Relaxed structures: Fm-3m GeTe(100) on Fm-3m NaBr(100)

1 cell of GeTe(100) on 1 of NaBr(100), with [01-1] along [011]; the film is strained by −0.9% and −0.9% in the plane and +0.2% along its normal. The learned potential PET-MAD placed the film on the substrate, for up to three pairs of terminations. DFT then relaxed up to 6 Å on each side of the interface, with the rest of the substrate held and the rest of the film rigid, and the same atoms of each slab alone.

The strained slab of Fm-3m GeTe(100) alone (8 Ge and 8 Te atoms), relaxed in r2SCAN+rVV10:
16
Lattice="4.165 0 0 0 4.165 0 0 0 34.56" pbc="T T F"
Te 4.077 4.073 6.819
Ge 1.995 2.188 7.082
Ge 4.082 0.044 9.655
Te 2.003 1.995 9.824
Ge 2 2.026 12.815
Te 4.083 4.108 12.815
Te 2 2.026 15.794
Ge 4.083 4.108 15.794
Ge 2 2.026 18.772
Te 4.083 4.108 18.772
Te 2 2.026 21.75
Ge 4.083 4.108 21.75
Te 4.085 4.027 24.757
Ge 1.995 2.106 24.877
Ge 4.082 0.101 27.537
Te 2.001 1.923 27.725
